Relaxed structures from a DFT study of a regular O atom near the interface of amorphous Al2O3 on ZnO(11-20)

They can include metastable forms and reference structures, such as a clean host or a free molecule. Learned potentials proposed many of the starting structures, and made any amorphous part.

A reaction's end (Al50HO139Zn64, charge +1), relaxed in r2SCAN:
254
Lattice="11.2082 0 0 0 10.4233 0 0 0 24.4161" pbc="T T T"
Zn 7.519 2.71 0.262
O 3.929 7.171 0.519
O 9.666 1.747 0.602
Zn 3.817 5.171 0.627
O 7.556 10.063 0.598
Zn 9.548 10.213 0.606
O 7.541 4.621 0.704
Zn 1.852 2.629 0.807
O 1.856 4.63 0.768
Zn 1.98 7.922 0.786
Zn 7.624 7.946 0.827
O 1.987 9.822 0.815
Zn 3.733 0.082 0.937
O 3.771 2.089 0.853
O 9.459 7.29 0.854
Zn 9.297 5.259 0.956
O 6.717 2.091 2.2
Zn 6.725 0.136 2.306
Zn 10.337 2.528 2.27
O 4.722 4.655 2.293
Zn 6.63 5.212 2.258
Zn 4.817 7.813 2.255
O 4.872 9.802 2.336
O 1.03 1.973 2.407
Zn 4.875 2.688 2.399
O 10.401 4.525 2.383
O 1.117 7.184 2.444
O 6.672 7.209 2.361
Zn 10.473 7.823 2.441
O 10.378 9.778 2.356
Zn 1.027 10.409 2.362
Zn 1.029 5.232 2.484
O 9.471 1.965 3.949
Zn 7.612 2.626 3.859
O 7.581 4.598 3.922
O 3.905 7.207 3.909
O 7.611 9.792 3.9
O 3.901 1.967 3.953
Zn 2.022 2.571 3.996
O 2.02 4.551 4.019
Zn 3.867 5.231 3.959
Zn 9.456 5.169 4.007
O 9.483 7.15 4.009
Zn 2.042 7.839 4.032
Zn 7.619 7.807 3.967
O 2.027 9.808 3.993
Zn 3.902 10.406 3.954
Zn 9.477 10.411 3.972
O 6.714 1.955 5.522
Zn 6.69 5.189 5.548
Zn 4.839 7.79 5.543
Zn 6.712 10.398 5.537
O 1.094 1.947 5.626
Zn 4.848 2.584 5.558
Zn 10.43 2.561 5.557
O 10.43 4.538 5.601
O 4.818 4.563 5.561
Zn 1.084 5.173 5.633
O 1.101 7.152 5.632
O 6.7 7.165 5.598
Zn 10.437 7.777 5.602
O 4.846 9.765 5.557
O 10.429 9.758 5.586
Zn 1.085 10.393 5.603
Zn 7.666 2.545 7.132
O 7.643 4.522 7.148
O 7.654 9.739 7.147
O 3.918 1.93 7.176
O 9.532 1.914 7.21
Zn 2.048 2.555 7.23
O 2.038 4.531 7.241
Zn 9.512 5.141 7.232
Zn 3.899 5.164 7.184
O 3.914 7.142 7.176
O 9.513 7.121 7.223
Zn 2.045 7.766 7.238
Zn 7.651 7.763 7.202
O 2.041 9.745 7.21
Zn 3.905 10.374 7.156
Zn 9.52 10.356 7.227
Zn 4.896 2.539 8.747
O 6.761 1.903 8.791
Zn 10.493 2.505 8.81
O 4.843 4.516 8.811
O 10.458 4.482 8.842
Zn 6.717 5.138 8.751
Zn 10.474 7.735 8.809
Zn 4.87 7.759 8.769
O 4.87 9.733 8.76
O 10.464 9.712 8.849
Zn 6.745 10.343 8.773
Zn 1.109 10.366 8.818
O 1.167 1.922 8.897
Zn 1.11 5.119 8.867
O 1.132 7.101 8.872
O 6.729 7.115 8.852
Zn 7.798 2.498 10.338
O 7.681 4.471 10.319
O 7.72 9.666 10.339
Zn 3.892 10.329 10.334
O 3.972 1.897 10.391
Zn 3.892 5.15 10.395
O 3.947 7.122 10.404
O 9.569 7.05 10.422
Zn 7.712 7.699 10.437
O 2.039 9.701 10.411
O 9.644 1.815 10.473
Zn 2.105 2.537 10.516
O 2.035 4.52 10.507
Zn 9.561 5.058 10.496
Zn 2.071 7.733 10.457
Zn 9.596 10.242 10.544
Zn 5.006 2.571 11.844
O 4.949 9.726 11.906
O 6.813 1.82 12.009
Zn 6.833 5.102 11.979
Zn 4.884 7.702 12.02
Zn 6.85 10.213 12.014
Zn 10.686 2.353 12.054
O 10.527 4.327 12.099
O 4.909 4.527 12.053
Zn 10.463 7.591 12.081
Zn 1.176 10.205 12.137
O 1.405 1.742 12.237
Zn 1.155 5.081 12.238
O 6.733 7.071 12.223
O 1.223 7.15 12.239
O 10.515 9.579 12.219
O 7.991 4.126 13.135
O 9.21 6.5 13.197
O 8.056 9.266 13.192
O 2.681 9.411 13.199
O 9.29 1.536 13.421
Al 7.747 2.442 13.417
O 2.476 4.127 13.378
O 3.759 6.769 13.392
O 3.883 1.65 13.492
Al 4.203 10.216 13.48
Al 4 5.006 13.568
Al 7.849 7.56 13.578
Al 2.294 7.751 13.58
Al 9.644 4.817 13.66
Al 2.124 2.381 13.872
Al 9.577 9.942 13.912
H 4.474 2.03 14.174
O 0.512 2.907 14.373
O 0.208 5.566 14.354
O 5.524 9.965 14.503
O 11.077 0.279 14.61
O 6.73 1.988 14.79
O 4.892 4.143 14.819
O 9.922 8.342 14.843
Al 10.348 1.956 14.868
O 9.476 3.719 15.108
O 1.364 8.144 15.085
Al 11.143 7.09 15.165
Al 1.25 4.378 15.319
O 7.505 7.33 15.327
Al 6.789 0.261 15.409
O 8.548 10.413 15.525
O 2.391 0.464 15.611
O 2.496 2.993 15.742
O 2.734 5.547 15.7
Al 0.977 9.882 15.702
Al 6.168 3.217 15.964
Al 3.771 4.146 16.257
O 6.834 4.863 16.255
O 4.951 7.708 16.327
Al 8.959 7.792 16.284
Al 6.294 6.541 16.427
O 10.128 1.829 16.63
O 10.295 6.66 16.647
Al 9.955 3.585 16.811
Al 3.142 1.492 16.865
O 4.634 2.643 16.881
O 0.348 4.378 16.889
Al 3.43 6.736 16.992
O 6.311 0.09 17.086
Al 9.447 0.189 17.108
O 11.101 9.745 17.212
O 7.27 2.75 17.351
O 4.534 5.353 17.462
Al 5.01 9.116 17.635
O 1.721 6.823 17.734
O 8.697 8.807 17.677
O 3.86 0.02 17.799
Al 7.409 4.594 17.926
Al 0.169 5.922 18.006
O 7.194 6.598 17.995
Al 7.019 1.27 18.248
O 9.175 4.449 18.166
O 2.137 1.61 18.427
O 3.884 7.867 18.432
O 8.665 0.741 18.635
O 2.772 4.157 18.876
Al 7.58 8.102 18.882
Al 11.101 9.039 18.873
Al 1.31 3.06 19.124
Al 4.489 4.521 19.062
O 10.672 7.316 19.136
O 6.128 9.113 19.146
Al 2.815 0.147 19.2
O 6.245 4.179 19.236
Al 2.356 7.657 19.165
O 1.627 9.249 19.313
O 10.853 2.396 19.377
O 0.378 4.758 19.418
Al 9.954 3.959 19.765
O 6.268 1.488 19.922
Al 9.674 1.269 20.107
O 10.38 9.957 20.201
O 8.626 2.785 20.315
Al 6.955 3.146 20.536
O 2.161 6.646 20.503
O 8.141 7.738 20.502
Al 5.721 10.265 20.459
O 3.912 10.317 20.645
Al 2.308 4.815 20.696
Al 9.787 6.97 20.664
O 4.175 4.751 20.801
O 1.761 3.046 20.887
O 9.465 5.239 20.925
O 6.862 4.394 21.816
O 11.025 7.648 21.78
O 6.64 9.661 21.842
O 1.376 0.171 22.031
O 10.129 1.18 21.983
Al 10.872 9.931 21.971
Al 5.272 5.093 22.125
O 5.447 6.854 22.149
Al 7.093 7.792 22.126
Al 1.64 1.975 22.224
Al 1.592 7.104 22.162
Al 3.132 10.121 22.341
O 1.816 5.28 22.385
Al 8.639 4.949 22.528
O 2.924 8.283 22.536
O 3.298 1.583 22.724
O 8.473 6.803 22.791
O 8.77 3.3 23.114
Al 10.108 2.271 23.385
Al 4.568 7.931 23.414
O 0.666 2.77 23.515
O 4.613 4.178 23.515
O 10.159 9.231 23.457
O 6.118 1.581 23.637
O 10.287 5.325 23.612
Al 10.214 7.372 23.571
O 4.509 9.818 23.574
Al 6.355 10.171 23.614
Al 4.547 2.402 23.681
Al 0.83 5.09 23.794
O 6.381 8.256 23.816
O 0.863 6.997 23.93

A reaction's end (Al50HO139Zn64, charge +1), relaxed in r2SCAN:
254
Lattice="11.2082 0 0 0 10.4233 0 0 0 24.4161" pbc="T T T"
Zn 7.56 2.73 0.255
O 3.94 7.195 0.506
O 9.689 1.79 0.568
Zn 3.836 5.19 0.617
O 7.566 10.091 0.605
Zn 9.558 10.255 0.603
O 7.552 4.634 0.704
O 3.784 2.125 0.82
Zn 1.855 2.651 0.764
O 1.862 4.661 0.771
Zn 2.005 7.963 0.82
O 2.001 9.862 0.801
Zn 3.748 0.117 0.929
O 9.457 7.339 0.85
Zn 7.618 7.985 0.851
Zn 9.291 5.306 0.968
O 6.714 2.11 2.194
Zn 1.03 0.017 2.349
Zn 6.72 0.158 2.317
Zn 10.339 2.555 2.263
O 4.718 4.67 2.289
Zn 6.631 5.217 2.262
Zn 4.815 7.826 2.27
O 4.869 9.818 2.33
O 10.381 9.808 2.348
O 1.038 2.007 2.373
Zn 4.869 2.701 2.402
O 10.398 4.553 2.381
O 1.115 7.202 2.441
O 6.668 7.218 2.362
Zn 1.029 5.247 2.502
Zn 10.473 7.852 2.451
O 3.893 1.976 3.95
O 9.462 1.977 3.926
Zn 7.596 2.632 3.869
O 7.566 4.606 3.931
O 3.896 7.211 3.91
O 7.6 9.798 3.902
Zn 9.464 -0.001 3.969
Zn 2.012 2.578 3.992
O 2.014 4.558 4.026
Zn 3.864 5.232 3.971
Zn 9.441 5.178 4.013
O 9.472 7.16 3.998
Zn 2.033 7.846 4.044
Zn 7.604 7.811 3.981
O 2.017 9.817 3.973
Zn 3.894 10.413 3.957
O 6.687 1.953 5.515
Zn 6.692 10.395 5.546
O 1.073 1.946 5.611
Zn 4.816 2.577 5.587
Zn 10.406 2.559 5.555
O 10.407 4.536 5.604
O 4.792 4.559 5.581
Zn 1.066 5.163 5.646
Zn 6.666 5.182 5.566
O 1.08 7.144 5.623
O 6.68 7.16 5.598
Zn 4.817 7.784 5.566
Zn 10.417 7.772 5.608
O 4.825 9.761 5.558
O 10.408 9.754 5.578
Zn 1.063 10.392 5.582
Zn 7.619 2.532 7.149
O 3.884 1.919 7.201
O 9.49 1.897 7.184
Zn 2.01 2.533 7.244
O 2.008 4.508 7.248
O 7.608 4.511 7.167
Zn 3.871 5.144 7.223
Zn 9.48 5.126 7.239
O 3.888 7.125 7.188
O 9.486 7.108 7.216
Zn 2.017 7.743 7.242
Zn 7.623 7.749 7.216
O 2.014 9.722 7.175
O 7.625 9.726 7.153
Zn 9.49 10.34 7.222
Zn 3.879 10.361 7.166
O 6.686 1.879 8.775
Zn 4.822 2.524 8.822
Zn 10.426 2.476 8.805
O 10.414 4.453 8.849
Zn 6.666 5.122 8.772
Zn 4.833 7.731 8.801
Zn 10.442 7.702 8.816
O 4.83 9.707 8.763
Zn 1.071 10.344 8.772
Zn 6.699 10.322 8.779
O 1.106 1.894 8.898
O 4.795 4.503 8.857
Zn 1.078 5.059 8.888
O 1.094 7.047 8.858
O 6.699 7.099 8.853
O 10.426 9.684 8.85
O 2.067 9.608 10.296
Zn 3.887 10.358 10.345
O 9.491 1.795 10.419
Zn 7.627 2.484 10.371
O 7.601 4.462 10.358
O 9.519 7.011 10.413
O 3.952 7.053 10.438
Zn 2.088 7.639 10.419
O 7.636 9.639 10.365
O 3.926 1.914 10.473
O 2.006 4.458 10.526
Zn 9.489 5.017 10.495
Zn 3.886 5.069 10.508
Zn 7.659 7.669 10.462
Zn 9.499 10.226 10.515
Zn 2.038 2.464 10.566
O 4.893 9.708 11.916
Zn 1.072 10.01 11.898
Zn 10.552 2.337 11.967
Zn 6.737 5.053 12.036
Zn 4.871 7.708 12.047
O 1.14 1.54 12.127
O 6.687 1.836 12.053
O 10.498 4.312 12.092
Zn 10.427 7.537 12.059
Zn 6.786 10.23 12.052
Zn 4.72 2.537 12.189
O 4.827 4.536 12.223
Zn 1.151 5.056 12.235
O 6.713 7.047 12.239
O 1.209 7.191 12.232
O 10.416 9.521 12.184
O 7.987 4.129 13.157
O 9.196 6.524 13.239
O 8.004 9.273 13.232
O 2.57 9.508 13.222
O 9.266 1.536 13.404
Al 7.701 2.443 13.4
O 3.555 1.574 13.464
O 2.387 4.406 13.547
O 3.784 6.9 13.486
Al 4.155 10.314 13.461
Al 7.804 7.559 13.596
Al 2.28 7.811 13.567
Al 9.633 4.828 13.652
Al 3.956 5.123 13.777
Al 1.771 1.479 13.895
Al 9.557 9.941 13.888
O 0.152 5.551 14.34
O 0.642 2.767 14.402
O 11.165 0.291 14.501
O 5.487 10.041 14.495
O 6.777 2.028 14.824
Al 10.33 1.988 14.836
O 9.939 8.387 14.894
H 3.212 2.877 15.034
O 4.864 4.236 15.008
O 9.569 3.704 15.089
Al 1.361 4.361 15.114
Al 11.122 7.078 15.131
O 1.357 8.128 15.097
O 7.503 7.331 15.347
Al 6.793 0.3 15.382
O 8.583 0.049 15.505
O 2.264 0.552 15.572
Al 0.924 9.821 15.708
O 2.628 3.022 15.816
O 2.83 5.596 15.807
Al 6.16 3.257 15.959
O 6.948 4.869 16.255
Al 8.953 7.753 16.318
O 5.02 7.776 16.35
Al 6.3 6.507 16.481
O 10.204 1.821 16.61
Al 3.767 4.222 16.601
O 10.335 6.652 16.648
Al 10.102 3.589 16.782
O 0.498 4.371 16.833
Al 3.241 1.457 16.868
O 4.714 2.606 16.936
Al 3.51 6.829 17.003
O 6.364 0.107 17.083
Al 9.463 0.201 17.095
O 11.13 9.76 17.209
O 7.33 2.779 17.36
O 4.751 5.525 17.518
Al 5.099 9.138 17.626
O 8.761 8.851 17.67
O 3.867 10.396 17.719
O 1.794 6.885 17.755
Al 7.538 4.568 17.902
Al 0.269 5.938 17.95
O 7.339 6.636 17.972
O 9.327 4.46 18.148
Al 7.066 1.303 18.235
O 2.2 1.58 18.393
O 3.006 4.063 18.447
O 3.953 7.922 18.48
O 8.719 0.783 18.627
Al 7.65 8.139 18.876
Al 11.137 9.044 18.86
Al 1.459 3.088 19.017
Al 4.611 4.594 19.059
O 10.728 7.316 19.127
O 6.2 9.151 19.148
Al 2.873 0.129 19.171
O 6.35 4.23 19.245
Al 2.418 7.7 19.186
O 1.66 9.273 19.312
O 10.978 2.442 19.378
O 0.598 4.789 19.407
Al 10.079 3.989 19.756
O 6.343 1.522 19.928
Al 9.752 1.309 20.071
O 10.425 9.982 20.175
O 8.723 2.84 20.285
Al 7.048 3.174 20.531
O 2.179 6.714 20.533
O 8.192 7.767 20.499
Al 5.789 10.3 20.458
O 3.973 10.338 20.613
O 4.125 4.826 20.731
Al 9.836 7.01 20.654
O 1.941 3.111 20.787
Al 2.236 4.915 20.75
O 9.588 5.266 20.92
O 6.883 4.43 21.798
O 11.053 7.719 21.778
O 6.687 9.688 21.846
O 10.162 1.209 21.944
Al 10.909 9.965 21.948
O 1.423 0.222 21.973
Al 1.712 2.03 22.142
Al 5.274 5.125 22.072
O 5.464 6.884 22.124
Al 7.121 7.819 22.119
Al 1.6 7.186 22.189
Al 3.176 10.166 22.316
O 1.789 5.343 22.41
Al 8.699 4.986 22.514
O 2.949 8.335 22.535
O 3.353 1.617 22.675
O 8.509 6.831 22.769
O 8.811 3.332 23.076
Al 10.149 2.298 23.347
O 0.713 2.776 23.438
Al 4.593 7.963 23.411
O 10.176 9.288 23.445
O 4.607 4.214 23.461
O 6.155 1.616 23.624
O 10.3 5.37 23.631
Al 10.214 7.436 23.577
O 4.542 9.854 23.564
Al 6.384 10.202 23.612
Al 4.582 2.436 23.659
Al 0.833 5.187 23.838
O 6.405 8.274 23.806
O 0.867 7.07 23.944

A reaction's end (Al50HO139Zn64, charge +1), relaxed in r2SCAN:
254
Lattice="11.2082 0 0 0 10.4233 0 0 0 24.4161" pbc="T T T"
Zn 7.55 2.703 0.269
O 3.949 7.17 0.524
O 9.654 1.744 0.602
Zn 3.835 5.169 0.637
O 7.568 10.061 0.61
Zn 9.558 10.209 0.607
O 7.556 4.618 0.702
Zn 1.867 2.628 0.806
O 1.873 4.636 0.781
Zn 2.006 7.933 0.799
Zn 7.64 7.95 0.847
O 2.001 9.834 0.797
Zn 3.749 0.084 0.948
O 3.787 2.089 0.854
Zn 9.309 5.261 0.949
O 9.474 7.292 0.851
O 6.721 2.096 2.193
Zn 6.729 0.143 2.315
Zn 10.341 2.533 2.264
O 4.731 4.659 2.304
Zn 6.64 5.211 2.255
Zn 4.827 7.814 2.27
O 4.88 9.803 2.346
O 1.032 1.977 2.397
Zn 4.882 2.694 2.409
O 10.407 4.531 2.38
O 1.127 7.19 2.439
O 6.68 7.208 2.365
Zn 10.483 7.825 2.445
O 10.388 9.78 2.353
Zn 1.035 10.414 2.35
Zn 1.033 5.238 2.494
O 9.464 1.97 3.931
Zn 7.607 2.632 3.858
O 7.578 4.604 3.926
O 3.905 7.213 3.914
O 7.611 9.796 3.904
O 3.9 1.976 3.954
Zn 2.023 2.581 3.982
O 2.022 4.56 4.024
Zn 3.87 5.238 3.969
Zn 9.451 5.176 4
O 9.482 7.156 4.003
Zn 2.043 7.847 4.036
Zn 7.618 7.813 3.975
O 2.027 9.814 3.98
Zn 3.901 10.415 3.96
Zn 9.476 10.418 3.965
O 6.697 1.965 5.508
Zn 10.416 2.571 5.541
Zn 6.678 5.198 5.549
Zn 6.704 10.409 5.538
O 1.077 1.955 5.589
Zn 4.834 2.595 5.572
O 10.419 4.549 5.596
O 4.807 4.574 5.576
Zn 1.072 5.186 5.63
O 1.09 7.163 5.625
O 6.691 7.174 5.597
Zn 4.83 7.803 5.555
Zn 10.426 7.787 5.602
O 4.838 9.777 5.562
O 10.42 9.765 5.579
Zn 1.075 10.403 5.588
Zn 7.632 2.558 7.128
O 7.64 9.75 7.148
O 3.897 1.95 7.185
O 9.495 1.925 7.171
Zn 2.029 2.576 7.185
O 7.62 4.537 7.156
O 2.019 4.551 7.238
Zn 3.881 5.182 7.197
Zn 9.491 5.154 7.22
O 9.497 7.133 7.218
O 3.898 7.159 7.181
Zn 2.028 7.78 7.235
Zn 7.635 7.777 7.204
O 2.026 9.754 7.191
Zn 3.888 10.394 7.158
Zn 9.504 10.371 7.215
Zn 6.673 5.16 8.745
O 1.111 1.942 8.807
O 6.699 1.913 8.759
Zn 10.437 2.518 8.78
Zn 4.845 2.568 8.788
O 4.804 4.546 8.834
O 10.431 4.499 8.835
O 6.705 7.135 8.847
Zn 4.842 7.78 8.783
Zn 10.456 7.753 8.804
O 10.445 9.728 8.84
O 4.845 9.752 8.759
Zn 1.09 10.389 8.797
Zn 6.718 10.357 8.767
Zn 1.088 5.128 8.864
O 1.111 7.112 8.868
Zn 7.649 2.52 10.343
O 7.611 4.499 10.333
O 7.682 9.677 10.341
Zn 3.882 10.412 10.324
O 9.492 1.842 10.391
O 3.954 1.97 10.443
Zn 2.053 2.54 10.432
O 3.942 7.123 10.422
O 9.539 7.067 10.416
Zn 7.679 7.714 10.434
Zn 2.082 7.763 10.425
O 2.053 9.712 10.365
O 2 4.558 10.53
Zn 3.881 5.144 10.452
Zn 9.489 5.076 10.456
Zn 9.554 10.277 10.516
Zn 10.592 2.378 11.914
O 4.926 9.761 11.882
O 1.183 1.783 11.977
O 6.73 1.849 12.041
Zn 6.753 5.082 11.998
Zn 4.881 7.759 12.015
Zn 6.827 10.245 12.019
Zn 4.812 2.521 12.127
O 10.464 4.358 12.068
O 4.841 4.543 12.149
Zn 10.429 7.657 12.053
Zn 1.173 10.29 12.058
Zn 1.027 5.23 12.151
O 6.714 7.072 12.232
O 1.208 7.238 12.236
O 10.493 9.62 12.186
H 2.42 3.511 12.841
O 7.955 4.145 13.161
O 9.216 6.54 13.213
O 8.053 9.284 13.189
O 2.637 9.504 13.237
O 9.291 1.545 13.405
Al 7.731 2.444 13.404
O 2.43 4.326 13.369
O 3.771 6.87 13.423
Al 4.191 10.328 13.438
O 3.645 1.61 13.495
Al 9.605 4.841 13.613
Al 7.83 7.58 13.562
Al 2.297 7.835 13.564
Al 4.027 5.127 13.69
Al 9.593 9.971 13.868
O 0.243 5.557 14.301
O 0.701 2.796 14.403
Al 2.2 1.85 14.518
O 5.508 9.984 14.472
O 11.126 0.293 14.583
O 6.802 1.985 14.822
Al 10.398 1.988 14.803
O 10.001 8.387 14.816
O 4.925 4.18 14.873
O 9.585 3.717 15.034
Al 11.162 7.072 15.117
O 1.396 8.137 15.113
Al 1.296 4.358 15.251
O 7.552 7.365 15.328
Al 6.79 0.252 15.385
O 8.561 10.369 15.527
O 2.817 5.532 15.623
O 2.306 0.527 15.747
Al 0.92 9.825 15.723
O 2.542 2.995 15.921
Al 6.199 3.216 15.952
Al 9.015 7.87 16.249
Al 3.832 4.154 16.308
O 6.878 4.87 16.255
O 5.004 7.698 16.34
Al 6.37 6.556 16.427
O 10.146 1.839 16.576
O 10.317 6.686 16.611
Al 9.994 3.597 16.763
O 0.374 4.407 16.812
Al 3.235 1.524 17.046
O 4.699 2.665 16.973
Al 3.472 6.743 16.977
O 6.322 0.086 17.078
Al 9.453 0.223 17.095
O 11.095 9.752 17.22
O 7.305 2.756 17.349
O 4.532 5.359 17.503
Al 5.048 9.108 17.645
O 1.758 6.782 17.702
O 8.731 8.803 17.695
O 3.887 0.01 17.841
Al 7.44 4.585 17.927
Al 0.185 5.907 17.961
O 7.213 6.584 18.018
O 9.212 4.442 18.13
Al 7.033 1.277 18.238
O 3.882 7.884 18.417
O 2.191 1.594 18.546
O 8.684 0.753 18.625
O 2.807 4.136 18.935
Al 7.612 8.088 18.886
Al 11.089 9.025 18.873
Al 4.526 4.508 19.087
O 10.702 7.296 19.12
Al 2.356 7.617 19.145
O 6.158 9.102 19.15
Al 1.335 3.062 19.184
O 6.281 4.175 19.244
Al 2.832 0.088 19.257
O 1.626 9.211 19.304
O 10.883 2.375 19.382
O 0.384 4.736 19.358
Al 9.978 3.949 19.738
O 6.292 1.48 19.922
Al 9.694 1.264 20.11
O 10.386 9.947 20.2
O 8.653 2.784 20.303
Al 6.984 3.141 20.542
O 2.187 6.624 20.502
O 8.178 7.732 20.504
Al 5.758 10.254 20.466
Al 9.821 6.958 20.657
O 3.95 10.282 20.669
O 4.23 4.736 20.831
Al 2.384 4.807 20.751
O 1.754 3.078 20.946
O 9.505 5.228 20.911
O 6.906 4.39 21.821
O 11.057 7.654 21.77
O 6.677 9.656 21.848
O 1.406 0.155 22.012
O 10.152 1.17 21.98
Al 10.892 9.92 21.966
Al 7.128 7.788 22.132
Al 1.66 1.956 22.244
Al 5.324 5.088 22.154
O 5.482 6.848 22.156
Al 1.624 7.114 22.162
O 1.876 5.3 22.424
Al 3.163 10.111 22.361
Al 8.683 4.942 22.519
O 2.958 8.276 22.538
O 3.326 1.571 22.725
O 8.511 6.794 22.783
O 8.81 3.3 23.111
Al 10.132 2.256 23.39
Al 4.601 7.924 23.423
O 0.688 2.713 23.541
O 4.648 4.172 23.532
O 10.171 9.231 23.452
O 6.145 1.577 23.631
O 10.323 5.329 23.611
Al 10.23 7.377 23.571
O 4.539 9.81 23.589
Al 6.382 10.167 23.62
Al 4.573 2.394 23.688
Al 0.864 5.14 23.819
O 6.415 8.249 23.817
O 0.881 7.023 23.932
